Relaxed structures from a DFT study of F on O's site next to interstitial H in ZrSiO4 (I41/amd)

They can include metastable forms and reference structures, such as a clean host or a free molecule. Learned potentials proposed many of the starting structures, and made any amorphous part.

A periodic cell (FHO119Si30Zr30, charge +2), relaxed in HSE06:
181
Lattice="-9.9233 3.3078 -8.9489 3.3078 9.9233 8.9489 9.9233 -3.3078 -8.9489" pbc="T T T"
O -0.01 1.222 -15.985
O 1.185 3.308 -14.508
O 1.173 0.001 -13.825
Zr 3.3 0.018 -13.425
Si -0.021 3.299 -13.426
O 3.294 2.098 -13.007
F -3.302 2.098 -12.877
O -0.018 4.518 -12.36
O -0.019 2.087 -12.347
Zr 0.016 -0.002 -11.919
Si 3.308 3.312 -11.934
Si -3.303 3.435 -11.871
O 2.09 -0.001 -11.507
O 4.521 0.006 -11.513
O 2.09 6.613 -11.516
O -4.53 3.329 -10.867
O -2.08 3.326 -10.863
O 2.092 3.314 -10.861
O 4.522 3.309 -10.862
Si 3.311 0.002 -10.437
Zr -6.633 3.317 -10.442
Zr 0.022 3.304 -10.44
Si 3.3 6.618 -10.438
O 6.601 -1.223 -10.015
O -0.006 1.206 -10.024
O 6.622 1.226 -10.039
O -0.002 5.393 -10.031
O -3.303 1.223 -9.372
O 3.3 1.219 -9.364
O -3.305 5.394 -9.37
O 3.304 5.403 -9.365
O 3.298 7.833 -9.362
Si 6.614 0.012 -8.978
Zr 3.309 3.319 -8.952
Si 0.001 6.605 -8.957
Zr -9.911 3.303 -8.941
Zr -3.307 3.306 -8.913
O -7.833 3.318 -8.532
O -5.403 3.318 -8.533
O -1.212 3.287 -8.535
O 1.22 3.287 -8.533
O 5.4 3.351 -8.542
O 1.216 -0.016 -7.876
O 7.82 0.023 -7.881
O 5.41 0.056 -7.882
O -1.213 6.607 -7.878
O 1.209 6.599 -7.874
O 5.4 6.639 -7.878
Zr 3.285 0.022 -7.471
Si -6.617 3.328 -7.46
Si 0.003 3.271 -7.465
Si 6.617 3.413 -7.487
Zr -3.314 6.611 -7.455
Zr 3.31 6.616 -7.456
O -3.311 2.092 -7.038
O 3.337 2.089 -7.033
O -3.302 4.518 -7.036
O 3.306 4.522 -7.041
O 3.287 8.712 -7.031
O 6.357 -2.082 -6.423
O 0.01 2.065 -6.385
O 6.622 2.187 -6.41
O -6.628 4.537 -6.382
O -0.001 4.488 -6.393
O 6.613 4.585 -6.38
O 0.02 8.688 -6.357
Zr 6.646 0.234 -6.072
Si -3.31 3.304 -5.959
Si 3.316 3.311 -5.964
Zr 0.002 6.53 -5.991
Zr -6.616 6.622 -5.962
Zr 6.611 6.665 -5.968
Si 3.277 9.931 -5.962
O 2.139 -0.01 -5.565
O -4.52 6.617 -5.55
O -2.083 6.618 -5.55
O 4.604 -0.036 -5.524
O 8.651 -0.042 -5.527
O 2.08 6.604 -5.547
O 4.516 6.628 -5.549
O -4.528 3.312 -4.89
O -2.093 3.295 -4.89
O 2.101 3.299 -4.892
O 4.538 3.315 -4.895
O 8.693 3.311 -4.893
O -2.064 9.897 -4.887
O 2.016 9.973 -4.928
Si 3.346 -0.007 -4.48
Zr 0.003 3.264 -4.473
Zr 6.616 3.396 -4.452
Si -3.303 6.617 -4.479
Si 3.3 6.617 -4.476
Zr -0.004 9.705 -4.39
O 0.007 1.192 -4.056
O 6.628 1.211 -4.094
O 0 5.347 -4.063
O -6.617 7.832 -4.06
O 6.608 7.856 -4.056
O 6.612 5.432 -4.046
O 0.003 7.751 -4.039
O -3.308 1.211 -3.398
O 3.329 1.212 -3.412
O -3.305 5.403 -3.408
O 3.315 5.403 -3.4
O 9.916 5.4 -3.4
O -3.297 7.835 -3.404
O 3.275 7.839 -3.408
Zr -3.31 3.311 -2.994
Zr 3.304 3.31 -2.985
Zr 9.928 3.302 -2.986
Si 0.001 6.524 -2.961
Si 6.611 6.651 -2.976
Zr -3.332 9.927 -2.967
O -1.217 3.286 -2.562
O 1.216 3.291 -2.564
O 5.408 3.305 -2.57
O 7.827 3.315 -2.565
O -5.405 9.926 -2.562
O -1.202 9.905 -2.566
O 1.2 9.897 -2.572
O 1.216 -0.01 -1.909
O -1.216 6.58 -1.905
O 1.217 6.576 -1.903
O 5.397 6.637 -1.904
O 7.826 6.634 -1.906
Si 0 3.295 -1.492
Si 6.616 3.311 -1.484
Zr -3.311 6.627 -1.507
Zr 3.306 6.613 -1.491
Zr 9.922 6.611 -1.518
Si 0.001 9.917 -1.469
O 3.308 2.096 -1.079
O 3.321 4.525 -1.074
O 9.937 4.523 -1.071
O -3.308 8.724 -1.077
O 3.302 8.704 -1.076
O -3.303 11.15 -1.081
O 0.001 2.086 -0.411
O 0.001 4.511 -0.416
O 6.609 4.524 -0.414
O 0.004 8.7 -0.409
O 6.624 8.715 -0.401
Si 3.315 3.309 -0.003
Zr 0.005 6.606 0.01
Zr 6.604 6.608 -0.007
Si -3.306 9.941 0
Si 3.301 9.915 0.003
O 8.7 6.54 0.408
O 2.097 6.609 0.42
O 4.535 6.633 0.434
O -2.09 6.663 0.407
O 11.145 6.649 0.459
O 2.097 3.313 1.07
O 4.525 3.303 1.076
O -2.09 9.945 1.071
O 2.092 9.916 1.08
Zr 0.029 3.3 1.477
Si 9.91 6.511 1.455
Si 3.309 6.614 1.495
Zr 0 9.916 1.503
O -0.029 5.389 1.915
O 6.601 5.397 1.912
O 0 7.823 1.912
O 6.756 7.831 1.945
H 8.688 7.968 2.503
O 3.308 5.399 2.567
O 3.311 7.826 2.572
O -3.317 12.041 2.567
Si -0.01 6.61 2.986
Si 6.62 6.593 2.998
Zr 3.31 9.905 2.991
O -1.217 9.93 3.401
O 1.216 9.917 3.403
O 1.205 6.607 4.059
O 5.409 6.626 4.062
Zr 3.298 6.61 4.474
Si -0.002 9.922 4.472
O 3.311 8.696 4.896
O 6.647 8.702 5.542
Si 3.305 9.907 5.973
O 2.092 9.916 7.051

A periodic cell (FHO119Si30Zr30), relaxed in HSE06:
181
Lattice="-9.9233 3.3078 -8.9489 3.3078 9.9233 8.9489 9.9233 -3.3078 -8.9489" pbc="T T T"
O -0.018 1.218 -15.973
O 1.239 3.314 -14.487
O 1.215 0.002 -13.836
Zr 3.303 -0.003 -13.409
Si 0.001 3.324 -13.441
F -2.614 2.014 -13.255
O 3.312 2.093 -12.995
O -0.009 2.093 -12.381
H -4.371 2.205 -12.272
O -0.023 4.519 -12.344
Si -3.507 3.3 -11.853
Si 3.292 3.31 -11.925
O 2.091 -0.002 -11.51
O 4.521 -0.002 -11.509
O 2.091 6.609 -11.516
O -2.192 3.233 -10.871
O 2.069 3.308 -10.86
O 4.51 3.314 -10.851
O -4.567 3.688 -10.65
Zr -0.055 3.299 -10.463
Si 3.306 0.001 -10.436
Zr -6.628 3.336 -10.395
Si 3.305 6.614 -10.441
O 6.608 -1.218 -10.028
O -0.007 1.216 -10.036
O 6.614 1.218 -10.033
O -0.017 5.392 -10.024
O -3.36 1.231 -9.379
O 3.305 1.216 -9.364
O 3.306 5.4 -9.366
O 3.304 7.831 -9.372
O -3.219 5.451 -9.305
Si 0 0.006 -8.953
Si 6.613 0.002 -8.965
Zr 3.293 3.306 -8.95
Si 0.002 6.609 -8.952
Zr 9.912 -3.305 -8.949
Zr -3.333 3.347 -8.92
O -7.847 3.316 -8.513
O -5.421 3.284 -8.464
O -1.223 3.307 -8.545
O 1.206 3.298 -8.539
O 5.398 3.309 -8.533
O 1.215 0.005 -7.877
O 5.407 0.012 -7.882
O 7.832 0.004 -7.896
O -1.198 6.633 -7.861
O 1.222 6.605 -7.882
O 5.401 6.615 -7.877
Zr 3.312 -0.003 -7.452
Si -0.008 3.301 -7.469
Si 6.613 3.314 -7.461
Zr 3.314 6.61 -7.461
Si -6.645 3.301 -7.422
Zr -3.295 6.631 -7.448
O 3.328 8.703 -7.055
O -3.305 2.093 -7.026
O 3.318 2.086 -7.032
O -3.308 4.532 -7.016
O 3.307 4.516 -7.039
O 6.573 -2.1 -6.4
O -0.007 2.091 -6.387
O 6.618 2.09 -6.391
O -6.636 4.523 -6.36
O -0.007 4.515 -6.391
O 6.61 4.513 -6.373
O 0 8.702 -6.384
Zr 0.006 0.002 -5.965
Zr 6.662 0.014 -6.019
Si -3.311 3.307 -5.955
Si 3.312 3.303 -5.962
Zr -6.606 6.617 -5.955
Zr 0.007 6.594 -5.975
Zr 6.615 6.605 -5.956
Si 3.317 9.907 -5.972
O 8.766 0.12 -5.627
O 2.094 6.612 -5.55
O 4.551 -0.054 -5.537
O 2.111 0.004 -5.547
O -4.517 6.624 -5.543
O -2.084 6.622 -5.538
O 4.522 6.606 -5.548
O -4.527 3.304 -4.884
O -2.094 3.308 -4.883
O 2.094 3.306 -4.892
O 4.527 3.301 -4.886
O 8.705 3.295 -4.9
O 2.104 9.827 -4.904
O -2.077 9.953 -4.89
Si 3.326 -0.006 -4.466
Zr 0.001 3.301 -4.476
Zr 6.613 3.273 -4.464
Si -3.304 6.621 -4.47
Si 3.308 6.609 -4.474
Zr 0.024 9.858 -4.496
O 6.578 1.112 -4.086
O 0.002 1.213 -4.058
O 0 5.392 -4.058
O -6.615 7.834 -4.051
O 0.014 7.814 -4.066
O 6.614 7.816 -4.051
O 6.611 5.378 -4.05
O -3.306 1.212 -3.401
O 3.322 1.219 -3.403
O -3.31 5.405 -3.399
O 3.307 5.393 -3.401
O 9.92 5.396 -3.405
O -3.307 7.837 -3.398
O 3.315 7.821 -3.396
Si -0.002 0.001 -2.98
Zr -3.309 3.307 -2.985
Zr 3.307 3.303 -2.975
Zr 9.923 3.304 -2.986
Si 0.001 6.603 -2.982
Si 6.613 6.6 -2.982
Zr -3.31 9.933 -2.975
Zr 3.308 9.92 -2.992
O -1.216 3.303 -2.563
O 1.212 3.311 -2.571
O 7.826 3.288 -2.574
O -5.4 9.923 -2.562
O -1.203 9.892 -2.591
O 1.211 9.927 -2.575
O 5.406 3.281 -2.547
O 1.202 0.018 -1.896
O -1.216 6.62 -1.914
O 1.216 6.616 -1.912
O 5.4 6.614 -1.908
O 7.831 6.61 -1.913
Si 0.001 3.309 -1.492
Si 6.628 3.311 -1.478
Zr -3.315 6.622 -1.493
Zr 3.312 6.62 -1.491
Zr 9.918 6.61 -1.498
Si -0.003 9.934 -1.496
O 3.25 2.114 -1.06
O 3.319 4.535 -1.069
O 9.923 4.514 -1.08
O -3.305 8.717 -1.073
O 3.309 8.713 -1.077
O -3.281 11.147 -1.063
O 0.002 2.098 -0.413
O 0.006 4.529 -0.425
O 6.614 4.544 -0.425
O 0.007 8.72 -0.42
O 6.618 8.71 -0.415
Si 3.31 3.325 0.009
Zr 0.004 6.627 -0.002
Zr 6.612 6.62 -0.002
Si -3.301 9.928 0.006
O -2.094 6.621 0.415
O 2.097 6.627 0.417
O 4.525 6.622 0.421
O 8.702 6.598 0.405
O 11.13 6.611 0.418
O 2.103 3.332 1.09
O 4.532 3.303 1.072
O -2.096 9.916 1.088
O 2.091 9.935 1.067
Zr 0.023 3.325 1.484
Si 3.309 6.621 1.493
Si 9.909 6.608 1.483
Zr -0.003 9.935 1.49
O 0.025 5.425 1.885
O 6.627 5.409 1.918
O -0.005 7.845 1.912
O 6.614 7.834 1.906
O 3.317 5.408 2.569
O 3.309 7.836 2.568
O -3.345 12.009 2.595
Si 0.001 6.623 2.978
Si 6.625 6.627 2.987
O -1.215 9.924 3.404
O 1.22 9.922 3.401
O 1.213 6.616 4.056
O 5.412 6.623 4.063
Zr 3.311 6.616 4.475
Si 0.003 9.922 4.473
O 3.314 8.708 4.897
O 6.578 8.719 5.581
O 2.085 9.923 7.036

A periodic cell (FHO119Si30Zr30, charge -1, net moment 1 μB), relaxed in HSE06:
181
Lattice="-9.9233 3.3078 -8.9489 3.3078 9.9233 8.9489 9.9233 -3.3078 -8.9489" pbc="T T T"
O -0.014 1.222 -15.973
Si -0.009 0.003 -14.904
O 1.217 3.306 -14.489
O 1.215 0.001 -13.84
Zr 3.311 0.002 -13.417
Si -0.005 3.309 -13.423
O -3.265 2.103 -13.032
O 3.313 2.093 -12.996
O -0.006 2.093 -12.349
O -0.014 4.521 -12.347
Si -3.334 3.298 -11.936
Si 3.305 3.313 -11.929
O 2.1 0 -11.521
O 4.53 -0.007 -11.518
O 2.027 6.617 -11.49
O -4.552 3.258 -10.856
O -2.117 3.309 -10.857
O 2.085 3.319 -10.862
O 4.519 3.317 -10.858
Si 3.314 -0.002 -10.446
Zr -6.671 3.321 -10.389
Zr -0.014 3.308 -10.442
Si 3.254 6.622 -10.432
O 6.644 -1.218 -10.043
O 0.016 1.216 -10.015
O 6.643 1.219 -10.044
O -0.028 5.398 -10.019
O -3.292 1.206 -9.359
O 3.309 1.222 -9.386
O -3.325 5.394 -9.373
O 3.284 7.845 -9.363
O 3.276 5.414 -9.347
Si 6.64 0.002 -8.977
Zr -3.321 3.295 -8.955
Zr 3.3 3.322 -8.954
Zr 9.89 -3.287 -8.93
Si 0.014 0 -8.94
Si -0.011 6.615 -8.949
O -7.842 3.328 -8.499
O -5.41 3.333 -8.516
O -1.227 3.297 -8.527
O 1.198 3.328 -8.547
O 5.397 3.3 -8.528
O 1.226 0.004 -7.862
O 5.415 -0.015 -7.937
O 7.839 0.016 -7.884
O -1.224 6.615 -7.877
O 1.206 6.617 -7.876
O 5.403 6.635 -7.868
Zr 3.33 0.029 -7.47
Si -0.004 3.304 -7.461
Si 6.622 3.321 -7.47
Zr -3.311 6.614 -7.459
Zr 3.309 6.626 -7.454
Si -6.618 3.319 -7.437
O 3.229 2.14 -7.096
O -3.314 2.089 -7.045
O -3.311 4.518 -7.042
O 3.311 4.545 -7.026
O 3.3 8.714 -7.031
O 6.594 -2.08 -6.394
O 0.018 2.089 -6.386
O 6.662 2.111 -6.394
O -6.616 4.531 -6.365
O 0.002 4.518 -6.384
O 6.608 4.532 -6.39
O 0.006 8.705 -6.392
Zr 6.607 0.019 -6
Si -3.308 3.302 -5.971
Si 3.298 3.309 -5.978
Zr -6.613 6.626 -5.957
Zr 0.003 6.619 -5.969
Zr 6.622 6.617 -5.967
Zr 0.053 -0.008 -5.945
O 4.546 0.327 -5.731
O 8.714 0.021 -5.556
O -2.088 6.588 -5.564
O 2.178 -0.075 -5.541
O -4.516 6.611 -5.548
O 2.098 6.61 -5.548
O 4.528 6.62 -5.543
O -4.523 3.297 -4.899
O -2.086 3.291 -4.904
O 2.098 3.288 -4.884
O 4.519 3.285 -4.91
O 8.705 3.31 -4.896
O -2.069 9.875 -4.937
O 2.088 9.919 -4.883
Si 3.472 -0.062 -4.508
Zr 0.003 3.306 -4.477
Zr 6.611 3.3 -4.485
Si -3.293 6.584 -4.477
Si 3.312 6.602 -4.471
Zr -0.023 9.922 -4.458
H 4.371 -1.139 -4.084
O 0.025 1.217 -4.058
O 0.01 5.39 -4.054
O 6.612 5.395 -4.059
O -6.63 7.827 -4.064
O 0.019 7.815 -4.067
O 6.616 7.827 -4.056
O 6.591 1.218 -4.049
O 3.359 1.13 -3.373
O -3.309 1.209 -3.41
O -3.307 5.354 -3.424
O 3.311 5.379 -3.406
O 9.915 5.396 -3.405
O -3.258 7.759 -3.385
O 3.313 7.817 -3.396
Si -0.011 0.022 -2.96
Zr -3.3 3.298 -2.991
Zr 3.31 3.267 -2.994
Zr 9.904 3.307 -2.985
Si 0.011 6.611 -2.985
Si 6.611 6.61 -2.986
Zr -3.351 9.902 -2.975
Zr 3.31 9.919 -2.982
O -1.201 3.303 -2.574
O 1.225 3.292 -2.555
O 5.387 3.304 -2.57
O 7.813 3.305 -2.571
O -5.497 9.895 -2.573
O -1.158 9.903 -2.579
O 1.256 9.92 -2.546
O -1.197 6.604 -1.906
O 1.228 6.618 -1.912
O 5.397 6.608 -1.912
O 7.826 6.613 -1.915
O 1.135 0.137 -1.81
Si 0.004 3.312 -1.487
Si 6.602 3.304 -1.495
Zr -3.3 6.631 -1.511
Zr 3.311 6.612 -1.489
Zr 9.911 6.611 -1.496
Si 0.023 9.916 -1.493
O 3.302 2.095 -1.063
O 3.309 4.521 -1.076
O 9.903 4.524 -1.07
O 3.329 8.707 -1.066
O -3.308 8.704 -1.036
O -3.291 11.176 -1.033
O -0.034 2.119 -0.39
O 0.014 4.535 -0.424
O 6.608 4.52 -0.425
O 0.024 8.706 -0.408
O 6.614 8.704 -0.433
Si 3.305 3.317 0.005
Zr 0.004 6.621 -0.001
Zr 6.614 6.621 0.002
Si -3.299 9.937 0.008
O -2.085 6.63 0.409
O 2.098 6.62 0.422
O 4.524 6.621 0.425
O 8.7 6.61 0.412
O 11.121 6.624 0.421
O 2.091 3.311 1.078
O 4.519 3.31 1.077
O -2.086 9.929 1.087
O 2.109 9.922 1.082
Zr -0.001 3.318 1.499
Si 3.309 6.622 1.501
Si 9.907 6.62 1.496
Zr 0.018 9.92 1.493
O 0.005 5.406 1.907
O 6.6 5.398 1.892
O 0.003 7.832 1.915
O 6.652 7.834 1.903
O 3.303 5.401 2.566
O 3.308 7.836 2.576
O -3.305 12.022 2.575
Si 0.002 6.616 2.986
Si 6.622 6.612 2.974
O -1.206 9.918 3.4
O 1.233 9.925 3.401
O 5.391 6.62 4.029
O 1.213 6.611 4.061
Zr 3.31 6.622 4.5
Si 0.013 9.917 4.468
O 3.278 8.723 4.919
F 5.838 8.758 5.73
O 2.056 9.929 7.035

A periodic cell (FHO119Si30Zr30, charge +2), relaxed in DD-r2SCAN (25.7% exact exchange):
181
Lattice="-9.8774 3.2925 -8.9279 3.2925 9.8774 8.9279 9.8774 -3.2925 -8.9279" pbc="T T T"
O -0.006 1.217 -15.944
Si -0.028 0.009 -14.877
O 1.182 3.293 -14.47
O 1.17 0 -13.798
Zr 3.285 0.018 -13.394
Si -0.018 3.283 -13.394
O 3.28 2.087 -12.972
F -3.287 2.086 -12.852
O -0.015 2.076 -12.323
O -0.017 4.498 -12.336
Zr 0.017 -0.001 -11.891
Si 3.293 3.297 -11.906
Si -3.287 3.413 -11.846
O 2.081 -0.001 -11.475
O 4.503 0.007 -11.481
O 2.079 6.582 -11.484
O -4.509 3.308 -10.85
O -2.069 3.304 -10.846
O 2.083 3.298 -10.84
O 4.504 3.294 -10.842
Si 3.297 0.002 -10.413
Zr -6.601 3.301 -10.418
Zr 0.023 3.288 -10.415
Si 3.285 6.587 -10.413
O 6.571 -1.219 -9.986
O -0.006 1.202 -9.994
O 6.592 1.22 -10.008
O -0.002 5.368 -10.002
O -3.287 1.218 -9.355
O -3.289 5.366 -9.355
O 3.286 1.214 -9.347
O 3.289 5.377 -9.348
O 3.283 7.798 -9.346
Si 6.584 0.01 -8.956
Zr -9.864 3.288 -8.921
Zr -3.291 3.289 -8.893
Zr 3.295 3.303 -8.931
Si 0.001 6.575 -8.936
O -7.797 3.302 -8.508
O -5.375 3.303 -8.509
O -1.207 3.272 -8.511
O 1.217 3.272 -8.508
O 5.375 3.335 -8.516
O 1.211 -0.017 -7.863
O 7.786 0.019 -7.865
O 5.384 0.051 -7.867
O -1.208 6.578 -7.864
O 1.205 6.57 -7.86
O 5.374 6.608 -7.865
Zr 3.27 0.02 -7.454
Si 6.587 3.395 -7.468
Si -6.585 3.312 -7.443
Si 0.003 3.257 -7.447
Zr -3.297 6.58 -7.438
Zr 3.296 6.586 -7.438
O -3.295 2.081 -7.016
O 3.323 2.077 -7.011
O -3.286 4.499 -7.015
O 3.292 4.502 -7.019
O 3.272 8.671 -7.009
O 6.33 -2.07 -6.41
O 0.01 2.054 -6.375
O 6.592 2.174 -6.398
O -6.596 4.517 -6.373
O -0.001 4.469 -6.383
O 6.583 4.563 -6.369
O 0.021 8.65 -6.345
Zr 6.617 0.226 -6.054
Si 3.301 3.296 -5.95
Zr 0.002 6.503 -5.975
Zr 6.582 6.633 -5.953
Si -3.294 3.289 -5.945
Zr -6.585 6.591 -5.949
O 2.128 -0.01 -5.548
O 4.585 -0.042 -5.504
O 8.612 -0.047 -5.507
O -4.499 6.587 -5.532
O -2.072 6.588 -5.532
O 2.07 6.573 -5.529
O 4.497 6.598 -5.53
O -4.507 3.297 -4.884
O -2.081 3.281 -4.884
O 2.09 3.284 -4.886
O 4.519 3.3 -4.889
O 8.653 3.295 -4.887
O -2.053 9.856 -4.883
O 2.007 9.932 -4.923
Si 3.33 -0.008 -4.47
Zr 0.003 3.25 -4.463
Si -3.287 6.586 -4.468
Si 3.286 6.586 -4.466
Zr 6.586 3.377 -4.443
Zr -0.003 9.67 -4.382
O 6.599 1.203 -4.081
O 0.008 1.188 -4.041
O 0 5.324 -4.049
O 6.582 5.405 -4.031
O 0.004 7.72 -4.026
O -6.585 7.797 -4.045
O 6.579 7.82 -4.041
O -3.292 1.206 -3.395
O 3.315 1.207 -3.41
O -3.289 5.377 -3.404
O 3.301 5.378 -3.397
O 9.87 5.373 -3.397
O -3.28 7.801 -3.402
O 3.259 7.804 -3.406
Zr -3.293 3.296 -2.987
Zr 3.29 3.294 -2.978
Zr 9.882 3.287 -2.979
Si 0.001 6.498 -2.955
Si 6.581 6.619 -2.969
Zr -3.316 9.881 -2.96
O -1.212 3.271 -2.552
O 1.212 3.277 -2.553
O 5.383 3.288 -2.559
O 7.793 3.298 -2.554
O -5.379 9.88 -2.55
O -1.197 9.865 -2.557
O 1.196 9.858 -2.562
O 1.212 -0.009 -1.909
O 1.213 6.547 -1.904
O -1.211 6.552 -1.907
O 5.371 6.607 -1.905
O 7.791 6.602 -1.906
Si 0 3.28 -1.489
Si 6.586 3.294 -1.481
Zr -3.295 6.596 -1.502
Zr 3.291 6.582 -1.487
Zr 9.877 6.581 -1.514
Si 0.001 9.873 -1.467
O 3.294 2.084 -1.072
O 3.307 4.505 -1.067
O 9.891 4.504 -1.062
O -3.291 8.683 -1.069
O 3.286 8.663 -1.069
O -3.287 11.099 -1.073
O 0.001 2.076 -0.416
O 0.001 4.492 -0.421
O 6.579 4.504 -0.419
O 0.004 8.66 -0.416
O 6.595 8.673 -0.406
Si 3.301 3.294 -0.003
Zr 0.005 6.576 0.009
Zr 6.574 6.578 -0.008
Si -3.29 9.894 0
Si 3.286 9.869 0.003
O 8.66 6.513 0.414
O -2.079 6.631 0.412
O 2.086 6.578 0.424
O 4.515 6.603 0.438
O 11.095 6.621 0.463
O 2.088 3.297 1.062
O 4.507 3.287 1.067
O -2.079 9.898 1.063
O 2.081 9.87 1.072
Zr 0.029 3.285 1.473
Si 9.866 6.483 1.452
Si 3.294 6.583 1.492
Zr 0 9.87 1.5
O -0.029 5.363 1.916
O 6.571 5.372 1.912
O 0.001 7.788 1.912
O 6.721 7.796 1.943
H 8.652 7.935 2.498
O 3.294 5.373 2.555
O 3.295 7.791 2.561
O -3.3 11.984 2.555
Si -0.009 6.58 2.978
Si 6.588 6.563 2.99
Zr 3.295 9.859 2.984
O -1.212 9.883 3.398
O 1.213 9.871 3.4
O 1.202 6.576 4.044
O 5.383 6.595 4.048
Zr 3.283 6.579 4.464
Si -0.001 9.876 4.462
O 3.296 8.655 4.889
O 6.614 8.66 5.524
Si 3.29 9.861 5.959
O 2.082 9.87 7.029

A periodic cell (FHO119Si30Zr30), relaxed in DD-r2SCAN (25.7% exact exchange):
181
Lattice="-9.8774 3.2925 -8.9279 3.2925 9.8774 8.9279 9.8774 -3.2925 -8.9279" pbc="T T T"
O -0.019 1.214 -15.931
O 1.235 3.299 -14.45
O 1.21 0.001 -13.811
Zr 3.288 -0.004 -13.379
Si 0.002 3.309 -13.412
F -2.589 2.008 -13.226
O 3.297 2.081 -12.961
O -0.008 2.082 -12.361
O -0.022 4.499 -12.321
H -4.337 2.18 -12.241
Si 3.277 3.294 -11.898
Si -3.486 3.279 -11.828
O 2.08 -0.003 -11.48
O 4.502 -0.003 -11.478
O 2.08 6.578 -11.485
O -2.177 3.212 -10.854
O 2.058 3.292 -10.842
O 4.49 3.298 -10.832
O -4.545 3.667 -10.637
Si 3.291 0.001 -10.414
Zr -6.597 3.319 -10.374
Zr -0.054 3.283 -10.44
Si 3.29 6.583 -10.417
O 6.578 -1.214 -10
O -0.005 1.211 -10.009
O 6.584 1.213 -10.005
O -0.017 5.365 -9.996
O -3.349 1.226 -9.364
O 3.291 5.373 -9.35
O 3.289 7.796 -9.357
O 3.29 1.211 -9.349
O -3.202 5.422 -9.29
Zr 9.867 -3.29 -8.929
Si 0 0.006 -8.934
Si 6.582 0.002 -8.945
Zr -3.317 3.33 -8.901
Zr 3.278 3.29 -8.931
Si 0.002 6.578 -8.932
O -7.812 3.3 -8.49
O -1.218 3.29 -8.521
O 1.202 3.283 -8.514
O 5.372 3.293 -8.509
O -5.394 3.271 -8.442
O 1.211 0.004 -7.866
O 5.381 0.012 -7.87
O 7.798 0.003 -7.885
O 1.218 6.575 -7.87
O 5.375 6.585 -7.865
O -1.193 6.603 -7.848
Si -0.008 3.285 -7.453
Zr 3.297 -0.003 -7.436
Si -6.613 3.285 -7.407
Si 6.582 3.298 -7.444
Zr -3.279 6.599 -7.432
Zr 3.298 6.58 -7.444
O -3.29 2.083 -7.006
O 3.303 2.074 -7.012
O -3.292 4.511 -6.996
O 3.292 4.496 -7.018
O 3.313 8.662 -7.035
O 6.544 -2.089 -6.389
O -0.007 2.08 -6.379
O 6.587 2.079 -6.382
O -6.605 4.502 -6.352
O -0.007 4.496 -6.383
O 6.579 4.493 -6.365
O -0.002 8.662 -6.374
Zr 0.006 0.002 -5.953
Zr 6.632 0.013 -6.006
Zr 0.007 6.566 -5.962
Si 3.301 9.861 -5.959
Si -3.295 3.292 -5.942
Si 3.297 3.288 -5.95
Zr -6.575 6.585 -5.943
Zr 6.584 6.574 -5.943
O 8.726 0.125 -5.612
O 4.532 -0.057 -5.519
O 2.1 0.004 -5.531
O -4.497 6.593 -5.527
O -2.073 6.592 -5.521
O 2.084 6.582 -5.533
O 4.502 6.576 -5.531
O -4.507 3.288 -4.88
O -2.083 3.293 -4.878
O 2.083 3.29 -4.888
O 4.508 3.285 -4.881
O 8.663 3.278 -4.895
O 2.092 9.78 -4.899
O -2.067 9.908 -4.884
Si 3.309 -0.008 -4.457
Zr 0.001 3.286 -4.467
Zr 6.582 3.255 -4.455
Si -3.289 6.59 -4.461
Si 3.293 6.578 -4.464
Zr 0.023 9.817 -4.484
O 6.547 1.102 -4.074
O 0.015 7.781 -4.053
O 0.002 1.208 -4.045
O 0 5.367 -4.045
O 6.581 5.35 -4.036
O -6.584 7.798 -4.038
O 6.584 7.78 -4.038
O -3.29 1.207 -3.399
O 3.306 1.214 -3.402
O -3.295 5.378 -3.397
O 3.292 5.367 -3.4
O 9.875 5.369 -3.403
O -3.293 7.802 -3.397
O 3.3 7.786 -3.394
Si -0.001 0.001 -2.974
Zr -3.293 3.291 -2.979
Zr 3.292 3.287 -2.97
Zr 9.878 3.289 -2.98
Si 0.001 6.574 -2.977
Si 6.583 6.568 -2.977
Zr -3.295 9.886 -2.97
Zr 3.293 9.875 -2.987
O -1.212 3.287 -2.553
O 1.208 3.295 -2.561
O 7.791 3.27 -2.565
O -1.201 9.836 -2.579
O -5.375 9.876 -2.552
O 1.204 9.888 -2.565
O 5.38 3.262 -2.537
O 1.198 0.017 -1.898
O -1.212 6.59 -1.916
O 1.212 6.585 -1.914
O 5.374 6.583 -1.91
O 7.796 6.579 -1.915
Si 0.001 3.293 -1.491
Si 6.597 3.293 -1.476
Zr -3.3 6.591 -1.49
Zr 3.296 6.589 -1.489
Zr 9.872 6.579 -1.495
Si -0.005 9.887 -1.493
O 3.235 2.102 -1.054
O 3.304 4.514 -1.063
O 9.877 4.494 -1.073
O -3.291 8.674 -1.066
O 3.292 8.672 -1.071
O -3.264 11.096 -1.057
O 0.003 2.087 -0.419
O 0.007 4.509 -0.431
O 6.583 4.523 -0.431
O 0.011 8.678 -0.424
O 6.588 8.668 -0.421
Si 3.295 3.309 0.007
Zr 0.004 6.596 -0.003
Zr 6.581 6.588 -0.003
Si -3.286 9.881 0.005
O -2.083 6.59 0.419
O 2.086 6.596 0.419
O 4.505 6.591 0.424
O 8.661 6.568 0.409
O 11.08 6.58 0.422
O 2.093 3.316 1.08
O 4.514 3.286 1.062
O -2.085 9.868 1.079
O 2.08 9.89 1.058
Zr 0.023 3.31 1.479
Si 3.294 6.59 1.488
Si 9.863 6.578 1.479
Zr -0.003 9.889 1.485
O 0.026 5.399 1.883
O 6.598 5.382 1.918
O -0.005 7.81 1.912
O 6.583 7.798 1.905
O 3.302 5.381 2.556
O 3.293 7.801 2.555
O -3.328 11.951 2.581
Si 0.001 6.592 2.969
Si 6.594 6.596 2.979
O -1.21 9.878 3.4
O 1.215 9.876 3.397
O 1.208 6.584 4.04
O 5.385 6.592 4.046
Zr 3.295 6.585 4.463
Si 0.003 9.876 4.461
O 3.298 8.667 4.889
O 6.545 8.677 5.561
O 2.074 9.877 7.013
